Relaxed structures: R-3m MoB2(10-11) on P4/nmm InBi(001)

6 cells of MoB2(10-11) on 5 of InBi(001), with [01-1-1] along [110]; the film is strained by −2.4% and −4.3% in the plane and +1.7% along its normal. The learned potential PET-MAD placed the film on the substrate, for up to three pairs of terminations. DFT then relaxed up to 6 Å on each side of the interface, with the rest of the substrate held and the rest of the film rigid, and the same atoms of each slab alone.

The interface (120 B, 30 Bi, 30 In and 60 Mo atoms), relaxed in r2SCAN+rVV10:
240
Lattice="4.8673 4.8673 0 -14.602 9.7347 0 0 0 40.96" pbc="T T F"
Bi 0.013 2.441 6.685
Bi -9.722 7.308 6.685
Bi -4.854 7.308 6.685
Bi 0.013 7.308 6.685
Bi -9.721 12.176 6.685
In 0.003 0.005 8.475
In -2.421 2.437 8.472
In -4.865 4.872 8.475
In 0.003 4.872 8.475
In -7.288 7.305 8.472
In -2.421 7.305 8.472
In -9.732 9.74 8.475
In -4.865 9.74 8.475
In -12.155 12.172 8.472
In -7.288 12.172 8.472
Bi -7.302 4.871 10.357
Bi -2.435 4.871 10.357
Bi 2.433 4.871 10.357
Bi -12.169 9.739 10.357
Bi -7.302 9.739 10.357
Bi 0 2.434 11.681
Bi -9.735 7.301 11.681
Bi -4.867 7.301 11.681
Bi 0 7.301 11.681
Bi -9.735 12.168 11.681
In 0 0 13.578
In -2.434 2.434 13.578
In 2.434 2.434 13.578
In -4.867 4.867 13.578
In 0 4.867 13.578
In -7.301 7.301 13.578
In -2.434 7.301 13.578
In -9.735 9.735 13.578
In -4.867 9.735 13.578
In -7.301 12.168 13.578
Bi -7.301 4.867 15.476
Bi -2.434 4.867 15.476
Bi 2.434 4.867 15.476
Bi -12.168 9.735 15.476
Bi -7.301 9.735 15.476
Bi -9.733 12.436 16.716
Bi -9.907 7.811 17.302
Bi 0.101 3.13 17.371
In -2.271 7.295 17.521
Bi -4.144 3.146 17.687
Bi -5.543 7.013 17.887
In 4.156 5.192 18.238
In -7.599 11.227 18.331
In -12.018 11.422 18.258
In -4.902 9.823 18.559
In 1.351 5.367 18.946
In -7.933 6.996 19.662
In -1.794 3.186 19.829
In -9.691 9.667 19.89
In -4.621 5.094 20.035
Bi -12.822 9.12 20.004
Bi -2.836 8.295 20.811
Bi -0.743 6.054 20.958
Bi 2.992 3.464 21.406
Bi -6.649 10.042 21.391
B -1.251 2.309 21.876
B -3.666 3.957 21.908
B -6.226 5.354 21.863
B -8.559 7.123 21.869
B -10.95 8.865 21.855
B -13.436 10.351 21.905
B -0.064 1.45 22.551
B -2.53 3.015 22.605
B -7.368 6.276 22.612
B -9.808 7.913 22.563
B -4.946 4.659 22.657
B -12.228 9.518 22.668
B -0.903 5.54 23.316
B -3.332 7.175 23.33
B 1.544 3.928 23.364
B -5.755 8.813 23.376
B -8.179 10.416 23.366
B -10.629 12.054 23.378
Mo 2.724 5.732 23.494
Mo 0.27 7.381 23.49
Mo -2.167 8.993 23.546
Mo -4.61 10.632 23.526
Mo -7.003 12.229 23.492
Mo -9.48 13.869 23.518
Mo -0.574 3.357 23.839
Mo -3.004 4.979 23.837
Mo -5.424 6.598 23.838
Mo -7.842 8.246 23.787
Mo -12.71 11.498 23.781
Mo -10.296 9.849 23.852
B 0.602 5.182 24.101
B -1.825 6.801 24.127
B -4.262 8.425 24.122
B -9.116 11.678 24.085
B -6.686 10.057 24.25
B 3.042 3.57 24.251
B -0.198 1.228 24.461
B -2.646 2.834 24.468
B -5.075 4.458 24.494
B -7.503 6.094 24.478
B -9.927 7.719 24.467
B -12.37 9.339 24.486
B -1.458 1.976 25.38
B -3.888 3.596 25.39
B -6.322 5.231 25.4
B -8.753 6.85 25.385
B -11.186 8.468 25.384
B -13.627 10.091 25.385
B 2.595 2.866 25.849
B 0.159 4.488 25.794
B -2.276 6.115 25.807
B -4.708 7.729 25.794
B -9.57 10.979 25.796
B -7.137 9.357 25.85
Mo 3.743 4.669 26.075
Mo 1.313 6.291 26.057
Mo -1.122 7.911 26.068
Mo -3.555 9.544 26.07
Mo -5.99 11.159 26.08
Mo -8.416 12.789 26.053
Mo 0.495 2.307 26.45
Mo -1.935 3.933 26.464
Mo -4.368 5.555 26.461
Mo -6.801 7.181 26.465
Mo -9.238 8.798 26.45
Mo -11.668 10.427 26.46
B 1.645 4.12 26.777
B -0.779 5.738 26.765
B -3.217 7.362 26.766
B -5.639 8.98 26.778
B -8.086 10.609 26.778
B -10.507 12.227 26.775
B -1.601 1.764 27.134
B -4.033 3.383 27.136
B -6.466 5.009 27.14
B -8.899 6.632 27.138
B -11.334 8.256 27.136
B -13.767 9.874 27.137
B -0.414 0.904 28.027
B -2.848 2.526 28.027
B -5.282 4.149 28.027
B -7.715 5.771 28.027
B -10.149 7.394 28.027
B -12.583 9.016 28.027
B 1.2 3.416 28.411
B -1.234 5.038 28.411
B -3.668 6.661 28.411
B -6.101 8.283 28.411
B -8.535 9.905 28.411
B -10.969 11.528 28.411
Mo 2.353 5.215 28.703
Mo -0.081 6.837 28.703
Mo -2.514 8.46 28.703
Mo -4.948 10.082 28.703
Mo -7.381 11.705 28.703
Mo -9.815 13.327 28.703
Mo -0.891 2.863 29.096
Mo -3.324 4.486 29.096
Mo -5.758 6.108 29.096
Mo -8.192 7.73 29.096
Mo -10.625 9.353 29.096
Mo -13.059 10.975 29.096
B 2.698 3.039 29.388
B 0.264 4.662 29.388
B -2.17 6.284 29.388
B -4.603 7.906 29.388
B -7.037 9.529 29.388
B -9.471 11.151 29.388
B -0.558 0.686 29.781
B -2.992 2.308 29.781
B -5.425 3.93 29.781
B -7.859 5.553 29.781
B -10.293 7.175 29.781
B -12.726 8.798 29.781
B -1.806 1.448 30.668
B -4.24 3.07 30.668
B -6.674 4.693 30.668
B -9.107 6.315 30.668
B -11.541 7.938 30.668
B -13.975 9.56 30.668
B 2.233 2.325 31.033
B -0.2 3.948 31.033
B -2.634 5.57 31.033
B -5.068 7.193 31.033
B -7.501 8.815 31.033
B -9.935 10.438 31.033
Mo 3.391 4.13 31.323
Mo 0.957 5.752 31.323
Mo -1.477 7.374 31.323
Mo -3.91 8.997 31.323
Mo -6.344 10.619 31.323
Mo -8.778 12.242 31.323
Mo 0.145 1.778 31.722
Mo -2.289 3.4 31.722
Mo -4.722 5.023 31.722
Mo -7.156 6.645 31.722
Mo -9.59 8.268 31.722
Mo -12.023 9.89 31.722
B 1.306 3.596 31.98
B -1.128 5.218 31.98
B -3.561 6.841 31.98
B -5.995 8.463 31.98
B -8.429 10.086 31.98
B -10.862 11.708 31.98
B 2.911 6.089 32.414
B 0.477 7.712 32.414
B -1.957 9.334 32.414
B -4.39 10.956 32.414
B -6.824 12.579 32.414
B -9.258 14.201 32.414
B 4.067 5.185 33.368
B 1.633 6.808 33.368
B -0.8 8.43 33.368
B -3.234 10.053 33.368
B -5.668 11.675 33.368
B -8.101 13.298 33.368
B 0.818 2.847 33.813
B -1.615 4.469 33.813
Mo 1.993 4.659 33.849
B -4.049 6.092 33.813
Mo -0.44 6.281 33.849
B -6.483 7.714 33.813
Mo -2.874 7.904 33.849
B -8.916 9.336 33.813
Mo -5.308 9.526 33.849
B -11.35 10.959 33.813
Mo -7.741 11.149 33.849
Mo -10.175 12.771 33.849
Mo -1.261 2.319 34.197
Mo -3.694 3.942 34.197
Mo -6.128 5.564 34.197
Mo -8.562 7.187 34.197
Mo -10.995 8.809 34.197
Mo -13.429 10.432 34.197
B 2.363 2.537 34.321
B -0.071 4.16 34.321
B -2.505 5.782 34.321
B -4.938 7.405 34.321
B -7.372 9.027 34.321
B -9.805 10.65 34.321

The strained slab of R-3m MoB2(10-11) alone (120 B and 60 Mo atoms), relaxed in r2SCAN+rVV10:
180
Lattice="4.8673 4.8673 0 -14.602 9.7347 0 0 0 25.6" pbc="T T F"
B -1.278 2.349 6.62
B -3.712 3.971 6.62
B -6.146 5.594 6.62
B -8.579 7.216 6.62
B -11.013 8.838 6.62
B -13.447 10.461 6.62
B -0.124 1.441 7.169
B -2.558 3.063 7.169
B -4.992 4.686 7.169
B -7.426 6.308 7.169
B -9.859 7.931 7.169
B -12.293 9.553 7.169
B 1.514 4.002 8.052
B -0.92 5.624 8.052
B -3.353 7.247 8.052
B -5.787 8.869 8.052
B -8.221 10.492 8.052
B -10.654 12.114 8.052
Mo 2.696 5.845 8.184
Mo 0.262 7.467 8.184
Mo -2.172 9.089 8.184
Mo -4.605 10.712 8.184
Mo -7.039 12.334 8.184
Mo -9.473 13.957 8.184
Mo -0.563 3.459 8.448
Mo -2.997 5.081 8.448
Mo -5.431 6.704 8.448
Mo -7.864 8.326 8.448
Mo -10.298 9.948 8.448
Mo -12.732 11.571 8.448
B 3.041 3.67 8.706
B 0.607 5.292 8.706
B -1.827 6.915 8.706
B -4.26 8.537 8.706
B -6.694 10.16 8.706
B -9.128 11.782 8.706
B -0.213 1.313 9.108
B -2.647 2.936 9.108
B -5.081 4.558 9.108
B -7.514 6.181 9.108
B -9.948 7.803 9.108
B -12.382 9.426 9.108
B -1.475 2.057 10.007
B -3.909 3.68 10.007
B -6.342 5.302 10.007
B -8.776 6.925 10.007
B -11.21 8.547 10.007
B -13.643 10.17 10.007
B 2.578 2.957 10.454
B 0.144 4.579 10.454
B -2.289 6.201 10.454
B -4.723 7.824 10.454
B -7.157 9.446 10.454
B -9.59 11.069 10.454
Mo 3.725 4.751 10.716
Mo 1.291 6.373 10.716
Mo -1.142 7.996 10.716
Mo -3.576 9.618 10.716
Mo -6.01 11.241 10.716
Mo -8.443 12.863 10.716
Mo 0.48 2.395 11.1
Mo -1.954 4.018 11.1
Mo -4.388 5.64 11.1
Mo -6.821 7.263 11.1
Mo -9.255 8.885 11.1
Mo -11.688 10.508 11.1
B 1.635 4.2 11.408
B -0.799 5.822 11.408
B -3.233 7.445 11.408
B -5.666 9.067 11.408
B -8.1 10.69 11.408
B -10.534 12.312 11.408
B -1.618 1.847 11.772
B -4.052 3.469 11.772
B -6.486 5.092 11.772
B -8.919 6.714 11.772
B -11.353 8.337 11.772
B -13.787 9.959 11.772
B -0.435 0.987 12.66
B -2.869 2.609 12.66
B -5.303 4.231 12.66
B -7.736 5.854 12.66
B -10.17 7.476 12.66
B -12.604 9.099 12.66
B 1.179 3.498 13.044
B -1.255 5.121 13.044
B -3.689 6.743 13.044
B -6.122 8.366 13.044
B -8.556 9.988 13.044
B -10.99 11.611 13.044
Mo 2.332 5.298 13.337
Mo -0.101 6.92 13.337
Mo -2.535 8.543 13.337
Mo -4.969 10.165 13.337
Mo -7.402 11.787 13.337
Mo -9.836 13.41 13.337
Mo -0.912 2.946 13.73
Mo -3.345 4.568 13.73
Mo -5.779 6.191 13.73
Mo -8.213 7.813 13.73
Mo -10.646 9.436 13.73
Mo -13.08 11.058 13.73
B 2.677 3.122 14.021
B 0.243 4.744 14.021
B -2.191 6.367 14.021
B -4.624 7.989 14.021
B -7.058 9.612 14.021
B -9.492 11.234 14.021
B -0.579 0.768 14.414
B -3.013 2.391 14.414
B -5.446 4.013 14.414
B -7.88 5.636 14.414
B -10.313 7.258 14.414
B -12.747 8.88 14.414
B -1.827 1.53 15.301
B -4.261 3.153 15.301
B -6.695 4.775 15.301
B -9.128 6.398 15.301
B -11.562 8.02 15.301
B -13.996 9.643 15.301
B 2.213 2.408 15.666
B -0.221 4.03 15.666
B -2.655 5.653 15.666
B -5.088 7.275 15.666
B -7.522 8.898 15.666
B -9.956 10.52 15.666
Mo 3.37 4.212 15.956
Mo 0.936 5.835 15.956
Mo -1.497 7.457 15.956
Mo -3.931 9.079 15.956
Mo -6.365 10.702 15.956
Mo -8.799 12.324 15.956
Mo 0.124 1.861 16.356
Mo -2.309 3.483 16.356
Mo -4.743 5.105 16.356
Mo -7.177 6.728 16.356
Mo -9.611 8.35 16.356
Mo -12.044 9.973 16.356
B 1.285 3.679 16.614
B -1.148 5.301 16.614
B -3.582 6.923 16.614
B -6.016 8.546 16.614
B -8.45 10.168 16.614
B -10.883 11.791 16.614
B 2.89 6.172 17.047
B 0.456 7.794 17.047
B -1.978 9.417 17.047
B -4.411 11.039 17.047
B -6.845 12.662 17.047
B -9.279 14.284 17.047
B 4.046 5.268 18.001
B 1.612 6.891 18.001
B -0.821 8.513 18.001
B -3.255 10.136 18.001
B -5.689 11.758 18.001
B -8.122 13.38 18.001
B 0.797 2.929 18.447
B -1.636 4.552 18.447
B -4.07 6.174 18.447
B -6.504 7.797 18.447
B -8.937 9.419 18.447
B -11.371 11.042 18.447
Mo 1.972 4.742 18.483
Mo -0.461 6.364 18.483
Mo -2.895 7.987 18.483
Mo -5.329 9.609 18.483
Mo -7.762 11.231 18.483
Mo -10.196 12.854 18.483
Mo -1.281 2.402 18.83
Mo -3.715 4.024 18.83
Mo -6.149 5.647 18.83
Mo -8.582 7.269 18.83
Mo -11.016 8.892 18.83
Mo -13.45 10.514 18.83
B 2.342 2.62 18.954
B -0.092 4.242 18.954
B -2.525 5.865 18.954
B -4.959 7.487 18.954
B -7.393 9.11 18.954
B -9.826 10.732 18.954
